Relaxed surfaces of HfSi (Cmcm)

Miller indices refer to the conventional cell with roughly a = 3.7 Å, b = 9.8 Å, c = 3.7 Å. A slab's termination, or an adsorbate's site, needn't be the most stable one. Unless it was free, the lattice is the bulk crystal's, which may come from another functional.

A (111) slab (12 Hf and 12 Si atoms), relaxed in r2SCAN:
24
Lattice="5.2356 0 0 -1.3039 5.0836 0 0 0 28.5418" pbc="T T F"
Si 0.133 4.804 7.378
Hf 1.33 2.343 7.808
Si 3.899 3.009 8.102
Hf 3.944 0.312 8.262
Si 0.029 2.05 10.055
Hf 0.028 4.74 10.184
Hf 2.6 2.678 10.711
Si 3.853 0.291 10.916
Si 4.01 4.387 12.563
Hf 0.044 2.001 12.753
Hf 1.296 5.04 13.273
Si 2.565 2.655 13.427
Si 3.994 1.667 15.114
Hf 3.96 4.366 15.269
Hf 1.28 2.321 15.789
Si 1.245 5.019 15.979
Si 2.706 4.031 17.626
Hf 3.96 1.644 17.831
Hf -0.008 4.665 18.358
Si 1.295 2.272 18.487
Hf 2.615 4.01 20.28
Si 2.66 1.313 20.44
Hf -0.006 1.979 20.733
Si -0.113 4.602 21.164

A (010) slab (6 Hf and 6 Si atoms), relaxed in r2SCAN:
12
Lattice="3.6951 0 0 0 3.7269 0 0 0 28.1546" pbc="T T F"
Si 0 0.932 7.506
Hf 1.848 2.795 8.087
Hf 0 0.932 10.212
Si 1.848 2.795 10.81
Si 1.848 0.932 12.398
Hf 0 2.795 13.059
Hf 1.848 0.932 15.096
Si 0 2.795 15.757
Si 0 0.932 17.344
Hf 1.848 2.795 17.942
Hf 0 0.932 20.068
Si 1.848 2.795 20.649

A (131) slab (14 Hf and 14 Si atoms), relaxed in r2SCAN:
28
Lattice="5.2482 0 0 -1.3458 6.2841 0 0 0 28.0425" pbc="T T F"
Si 0.66 1.898 7.702
Hf 3.342 5.674 7.693
Si 0.704 6.221 7.755
Hf 3.338 2.288 8.389
Hf 0.663 3.966 9.472
Si 3.289 0.171 9.93
Si 3.287 4.421 9.963
Hf 0.674 0.695 10.3
Hf 3.296 2.294 11.584
Si -0.652 4.834 11.95
Si 0.672 2.809 11.976
Hf 1.976 5.343 12.365
Hf 0.677 0.658 13.637
Si 1.986 3.182 13.987
Si 3.307 1.168 14.055
Hf -0.632 3.692 14.406
Hf 1.971 5.292 15.678
Si 4.622 1.542 16.066
Si -0.649 5.801 16.093
Hf 1.997 2.056 16.458
Hf -0.629 3.656 17.742
Si 2.004 4.18 18.113
Si 0.661 6.214 18.08
Hf 4.63 0.385 18.57
Hf 1.956 2.063 19.654
Si 4.633 2.453 20.341
Si 3.243 4.414 20.288
Hf 0.605 4.961 20.35

A (001) slab (8 Hf and 8 Si atoms), relaxed in r2SCAN:
16
Lattice="3.6951 0 0 -1.8475 4.8988 0 0 0 28.0441" pbc="T T F"
Si 0 4.248 7.388
Hf 0 1.413 7.661
Hf 1.848 3.465 9.316
Si 1.848 0.743 9.378
Hf 0 1.414 11.23
Si 0 4.111 11.219
Si 1.848 0.764 13.095
Hf 1.848 3.472 13.089
Si 0 4.135 14.95
Hf 0 1.427 14.955
Si 1.848 0.787 16.825
Hf 1.848 3.485 16.814
Hf 0 1.434 18.728
Si 0 4.156 18.666
Hf 1.848 3.486 20.383
Si 1.848 0.651 20.656

A (081) slab (18 Hf and 18 Si atoms), relaxed in r2SCAN:
36
Lattice="3.6951 0 0 -1.8475 15.6918 0 0 0 25.7519" pbc="T T F"
Si 0 0.396 7.543
Hf 0 14.251 7.695
Hf 1.848 1.998 8.732
Si 0 3.924 8.672
Si 0 9.774 8.908
Hf 1.848 11.791 8.967
Si 0 7.49 9.666
Hf 1.848 5.504 9.774
Si 0 13.317 10.158
Hf 1.848 15.284 10.153
Hf 1.848 9.046 10.929
Si 0 11.034 10.977
Si 1.848 1.147 11.319
Hf 0 3.102 11.275
Hf 1.848 12.594 12.233
Si 0 14.559 12.248
Hf 0 6.654 12.304
Si 1.848 4.69 12.364
Hf 0 0.428 13.448
Si 1.848 2.392 13.388
Si 1.848 8.214 13.504
Hf 0 10.179 13.519
Si 1.848 5.934 14.433
Hf 0 3.979 14.477
Si 1.848 11.74 14.775
Hf 0 13.727 14.823
Hf 0 7.49 15.599
Si 1.848 9.456 15.594
Hf 1.848 1.577 15.977
Si 1.848 15.283 16.086
Hf 0 10.982 16.784
Si 1.848 12.999 16.844
Hf 1.848 5.084 17.02
Si 0 3.157 17.079
Hf 1.848 8.522 18.057
Si 0 6.685 18.209

A (190) slab (20 Hf and 20 Si atoms), relaxed in r2SCAN:
40
Lattice="3.7269 0 0 0 17.3345 0 0 0 26.052" pbc="T T F"
Si 2.795 16.211 7.554
Hf 0.932 0.692 7.768
Si 2.795 12.694 8.59
Hf 0.932 14.606 8.697
Si 0.932 5.16 8.998
Hf 2.795 3.051 9.102
Si 2.795 9.14 9.513
Hf 0.932 11.065 9.608
Hf 2.795 16.95 10.202
Si 0.932 1.542 10.266
Si 2.795 5.545 10.459
Hf 0.932 7.562 10.566
Hf 2.795 13.437 11.206
Si 0.932 15.371 11.311
Si 2.795 1.991 11.75
Hf 0.932 3.962 11.721
Hf 2.795 9.867 12.153
Si 0.932 11.8 12.233
Si 2.795 15.81 12.857
Hf 0.932 0.427 12.963
Hf 2.795 6.275 13.089
Si 0.932 8.226 13.195
Si 2.795 12.236 13.819
Hf 0.932 14.168 13.899
Hf 2.795 2.739 14.331
Si 0.932 4.71 14.302
Si 2.795 8.665 14.741
Hf 0.932 10.598 14.846
Hf 2.795 16.473 15.486
Si 0.932 1.156 15.593
Si 2.795 5.16 15.786
Hf 0.932 7.085 15.85
Hf 2.795 12.971 16.445
Si 0.932 14.895 16.539
Hf 0.932 3.65 16.95
Si 2.795 1.541 17.054
Hf 2.795 9.429 17.355
Si 0.932 11.341 17.462
Hf 2.795 6.009 18.284
Si 0.932 7.824 18.498

A (041) slab (14 Hf and 14 Si atoms), relaxed in r2SCAN:
28
Lattice="3.6951 0 0 -1.8475 8.9195 0 0 0 27.9608" pbc="T T F"
Hf 0 2.285 7.624
Si 1.848 6.587 7.705
Si 1.848 4.178 7.836
Hf 0 8.546 8.238
Hf 0 5.369 9.494
Si 0 0.789 9.784
Si 1.848 7.292 10.005
Hf 1.848 2.712 10.228
Hf 0 8.493 11.598
Si 0 3.907 11.79
Si 0 1.493 12.074
Hf 1.848 5.819 12.257
Hf 1.848 2.694 13.636
Si 0 7.004 13.854
Si 0 4.606 14.106
Hf 1.848 8.916 14.325
Hf 1.848 5.791 15.703
Si 1.848 1.197 15.887
Si 0 7.703 16.17
Hf 0 3.117 16.362
Hf 1.848 8.898 17.733
Si 1.848 4.318 17.955
Si 1.848 1.902 18.177
Hf 0 6.241 18.467
Hf 0 3.064 19.722
Si 1.848 7.432 20.125
Hf 1.848 0.405 20.337
Si 1.848 5.023 20.256

A (061) slab (14 Hf and 14 Si atoms), relaxed in r2SCAN:
28
Lattice="3.6951 0 0 -1.8475 12.2068 0 0 0 25.0926" pbc="T T F"
Hf 0 0.897 7.642
Si 1.848 2.752 7.635
Si 1.847 8.53 8.458
Hf 0 10.533 8.692
Hf 0 4.217 8.963
Si 1.847 6.193 9.016
Si 1.848 11.948 10.01
Hf 1.848 1.711 10.169
Hf 0 7.619 10.41
Si 1.848 9.598 10.629
Si 0 3.155 11.464
Hf 1.848 5.112 11.568
Hf 0 11.043 12.008
Si 0 0.797 12.193
Si 0 6.549 12.9
Hf 1.847 8.51 13.085
Hf 1.847 2.234 13.524
Si 0 4.191 13.628
Si 0 9.955 14.464
Hf 1.848 11.934 14.683
Hf 1.847 5.635 14.923
Si 0 7.604 15.083
Si 1.848 1.153 16.076
Hf 0 3.128 16.129
Hf 1.847 9.019 16.4
Si 0 11.022 16.635
Si 1.847 4.594 17.458
Hf 0 6.448 17.451

A (170) slab (16 Hf and 16 Si atoms), relaxed in r2SCAN:
32
Lattice="3.7269 0 0 0 13.8295 0 0 0 25.4134" pbc="T T F"
Si 2.795 8.977 7.566
Hf 0.932 10.801 7.642
Si 0.932 1.521 8.568
Si 2.795 5.52 8.806
Hf 0.932 7.441 8.808
Hf 2.795 13.249 8.815
Si 2.795 2.001 9.999
Hf 0.932 4.024 9.965
Si 0.932 11.822 10.076
Hf 2.795 9.895 10.151
Hf 0.932 0.507 11.367
Hf 2.795 6.451 11.383
Si 0.932 8.39 11.363
Si 2.795 12.373 11.527
Si 0.932 4.884 12.538
Hf 2.795 2.924 12.569
Hf 0.932 10.898 12.845
Si 2.795 8.938 12.876
Si 0.932 1.449 13.886
Hf 0.932 7.371 14.031
Hf 2.795 13.315 14.046
Si 2.795 5.432 14.05
Si 2.795 2 15.337
Hf 0.932 3.927 15.263
Hf 2.795 9.798 15.449
Si 0.932 11.821 15.415
Hf 0.932 0.573 16.599
Hf 2.795 6.381 16.605
Si 0.932 8.302 16.608
Si 2.795 12.301 16.845
Hf 2.795 3.021 17.771
Si 0.932 4.845 17.848

A (021) slab (10 Hf and 10 Si atoms), relaxed in r2SCAN:
20
Lattice="3.6951 0 0 -1.8475 6.1553 0 0 0 29.281" pbc="T T F"
Si 0 2.692 7.591
Hf 1.848 4.392 8.635
Hf 1.848 1.126 8.871
Si 0 2.726 9.947
Si 0 5.106 10.443
Hf 0 0.584 11.547
Hf 1.848 3.343 11.801
Si 0 4.988 12.869
Si 1.848 1.186 13.439
Hf 0 2.833 14.519
Hf 1.848 5.579 14.762
Si 1.848 1.07 15.842
Si 1.848 3.424 16.412
Hf 0 5.069 17.48
Hf 0 1.673 17.734
Si 1.848 3.305 18.838
Si 1.848 5.686 19.334
Hf 1.848 1.13 20.41
Hf 0 4.02 20.646
Si 1.848 5.719 21.69
